Relaxed structures from a DFT study of N on O's site in amorphous InGaZnO4 (cooled at 270 K/ps)

They can include metastable forms and reference structures, such as a clean host or a free molecule. Learned potentials proposed many of the starting structures, and made any amorphous part.

A periodic cell (Ga24In24NO95Zn24, charge -1), relaxed in HSE06:
168
Lattice="12.9061 0 0 0 12.9061 0 0 0 12.9061" pbc="T T T"
Zn 2.808 3.036 0.14
O 2.174 12.328 0.066
O 2.535 7.21 0.183
Zn 5.552 3.11 0.346
Zn 6.38 7.355 0.367
O 4.251 1.612 0.602
O 6.262 12.109 0.673
O 10.044 4.24 0.833
Ga 10.623 10.393 0.759
O 11.262 12.079 0.86
O 12.125 6.114 1.027
O 7.346 2.804 1.114
In 1.247 5.938 1.141
Zn 10.441 2.321 1.271
O 8.879 10.429 1.332
In 8.006 4.751 1.513
O 11.577 9.018 1.464
Zn 0.818 2.175 1.631
In 3.24 8.528 1.644
O 1.552 10.04 1.604
O 5.019 7.404 1.727
O 1.811 4.023 1.782
O 9.515 0.861 2.2
O 4.011 12.222 2.214
O 12.015 1.761 2.347
Zn 10.992 5.268 2.342
Zn 7.7 1.347 2.405
O 8.211 7.497 2.356
In 1.921 12.012 2.437
Ga 4.175 1.251 2.453
Ga 11.163 0.029 2.581
Ga 8.216 9.297 2.587
Zn 5.937 11.834 2.614
O 2.201 1.224 2.679
O 1.533 7.435 2.803
In 0.141 9.01 2.936
O 6.545 10.029 3.007
O 4.303 3.039 3.09
O 12.704 11.807 3.075
O 6.563 5.209 3.196
Ga 5.116 6.425 3.247
O 5.945 0.82 3.258
O 9.181 4.984 3.286
Ga 2.822 4.117 3.386
O 3.749 8.854 3.738
O 12.171 4.843 3.808
O 3.546 5.767 3.905
Ga 7.849 6.554 3.902
O 11.662 7.673 3.92
Zn 5.951 3.486 3.958
O 9.383 9.774 4.008
O 7.735 2.508 4.058
Ga 5.495 9.15 4.24
O 6.175 7.443 4.443
O 1.735 3.353 4.602
Ga 9.046 3.649 4.638
O 2.076 12.194 4.582
O 10.569 12.44 4.595
Zn 1.965 1.418 4.715
In 12.547 3.116 4.891
Ga 12.359 6.277 4.893
In 2.467 7.654 4.892
Ga 10.268 8.393 4.858
O 7.523 12.211 4.858
O 0.85 9.257 5
Ga 9.141 11.324 5.043
O 10.525 2.741 5.144
In 12.809 12.188 5.093
Ga 6.827 1.132 5.204
O 9.05 7.082 5.164
O 0.124 1.231 5.651
O 5.332 10.205 5.735
O 5.803 2.773 5.778
O 1.081 6.333 5.776
Zn 10.084 1.047 5.893
In 3.506 12.12 6.034
O 8.402 4.61 6.07
O 5.413 0.091 6.165
O 11.328 6.174 6.42
O 11.056 9.148 6.358
Ga 6.65 11.398 6.408
O 2.729 1.202 6.584
O 8.145 1.367 6.574
Ga 12.893 9.629 6.591
O 8.437 10.596 6.626
Ga 9.522 5.922 6.718
Zn 4.481 1.918 6.806
O 0.246 3.656 6.902
Zn 6.706 4.01 7.004
O 3.289 7.878 6.964
O 12.724 11.41 6.968
O 5.864 5.71 7.143
Ga 1.3 5.119 7.164
O 2.853 10.869 7.424
O 10.171 12.855 7.528
O 3.006 4.768 7.662
O 8.901 7.335 7.748
In 4.518 9.566 7.7
In 1.132 1.802 7.879
Zn 7.076 6.918 7.9
In 9.624 9.373 7.923
Zn 11.986 7.171 7.957
O 5.916 11.07 8.114
Ga 8.666 0.742 8.226
In 4.282 6.388 8.246
O 0.412 8.756 8.172
Zn 11.78 3.91 8.377
O 10.031 4.854 8.435
O 0.165 5.65 8.624
O 12.094 1.951 8.674
O 4.434 2.314 8.671
O 5.653 8.071 8.653
Zn 2.215 8.373 8.668
In 11.87 12.613 8.685
O 7.076 3.555 8.903
O 1.123 0.034 9.19
Ga 3.428 3.739 9.183
Ga 8.867 3.687 9.241
O 7.243 0.214 9.285
O 10.943 8.09 9.257
O 10.906 10.767 9.298
Zn 2.144 11.211 9.256
O 9.4 1.967 9.38
O 1.797 3.039 9.564
O 3.38 9.661 9.593
O 8.45 9.499 9.652
O 2.69 6.835 9.789
Zn 9.562 6.787 9.8
Ga 6.051 11.741 9.795
In 5.956 1.748 9.854
O 7.595 6.473 9.918
O 4.6 4.942 10.029
In 12.397 9.475 10.207
Zn 11.036 2.005 10.487
In 0.808 6.241 10.474
In 6.846 8.374 10.483
Ga 9.636 10.444 10.642
O 4.935 0.004 10.751
O 11.714 0.189 10.862
O 11.729 3.84 10.916
In 6.671 4.876 10.864
O 6.027 10.353 10.973
N 0.978 10.788 10.997
O 8.813 4.113 11.07
Zn 0.698 3.348 11.168
Zn 4.238 9.217 11.229
In 0.821 0.068 11.397
O 0.071 7.859 11.402
O 6.439 2.81 11.494
O 10.28 6.415 11.604
O 5.141 7.505 11.563
O 8.851 11.747 11.609
In 3.656 6.034 11.743
Ga 10.394 4.635 11.931
O 1.532 4.993 11.908
O 10.743 9.633 11.92
Zn 8.216 2.467 12.19
O 9.982 1.843 12.319
Zn 10.289 12.871 12.279
O 1.16 1.995 12.499
O 7.549 8.656 12.467
Ga 1.857 10.476 12.626
In 7.377 10.687 12.701
O 4.155 4.343 12.829
In 11.405 7.666 12.752
In 4.356 12.47 12.816
O 6.928 5.513 12.883
O 3.644 9.994 12.884
